Relaxed point defects in SrBiNO5 (Cm)

Each is one defect in a periodic cell, named by the atoms that it adds and removes. Nearby atoms may have rearranged, and its site needn't be the most stable one. Unless it was free, the lattice is the bulk crystal's, which may come from another functional.

Sr in place of one O atom (Bi8N8O39Sr9, charge -3, atomic moments summing to 2.3 μB), loosely relaxed in r2SCAN:
64
Lattice="-2.8508 7.2347 -5.852 -2.8508 -7.2347 -5.852 -11.3761 0 -0.0886" pbc="T T T"
N -14.453 -0.001 -11.574
O -10.983 -0.014 -10.07
O -5.387 0.01 -10.123
Sr -14.585 -0.01 -8.861
Bi -14.221 -3.06 -8.763
N -11.475 0.001 -8.846
N -5.964 -0.003 -8.775
Bi -8.514 -2.674 -8.697
Bi -8.51 2.669 -8.704
Bi -14.22 3.069 -8.75
O -12.06 1.14 -8.453
O -12.073 -1.123 -8.429
O -5.383 -1.158 -8.172
O -5.374 1.135 -8.145
O -12.751 -3.939 -7.393
O -7.162 -3.785 -7.374
O -9.971 -3.693 -7.39
O -9.971 3.686 -7.393
O -7.157 3.775 -7.379
O -12.747 3.953 -7.387
O -4.314 -3.945 -7.334
O -4.309 3.963 -7.327
O -9.817 0.001 -6.717
N -14.294 -0.023 -6.256
N -8.648 0 -6.212
Sr -5.651 -2.348 -5.958
Sr -11.498 -2.193 -6.028
O -8.077 -1.108 -5.98
O -8.076 1.103 -5.969
Sr -11.512 2.189 -6.037
Sr -5.635 2.347 -5.952
Sr -8.614 -4.995 -5.668
O -13.935 1.135 -5.748
Sr -8.609 4.988 -5.68
O -5.365 -6.131 -5.627
Sr -2.789 -5.118 -5.621
O -13.83 -1.063 -5.609
Sr -2.785 5.127 -5.61
O -5.371 6.129 -5.593
O -10.991 -6.095 -5.342
O -10.995 6.089 -5.347
O -5.443 -0.008 -4.602
O -11.066 0.011 -4.373
O -12.851 -3.403 -4.304
O -9.945 -3.252 -4.28
O -9.949 3.257 -4.288
O -12.852 3.402 -4.31
O -7.108 -3.604 -4.224
O -4.258 -3.572 -4.22
O -7.109 3.607 -4.222
O -4.257 3.58 -4.212
N -5.703 -0.007 -3.345
N -11.435 0.004 -3.151
Bi -8.424 -2.407 -2.898
Bi -2.931 -2.411 -2.914
Bi -8.428 2.407 -2.899
Bi -2.93 2.41 -2.911
O -5.821 -1.11 -2.734
O -5.84 1.095 -2.737
O -11.613 -1.09 -2.556
O -11.637 1.093 -2.552
O -9.422 0.003 -0.993
O -4.167 -0.01 -0.677
N -3.062 -0.004 -0.045
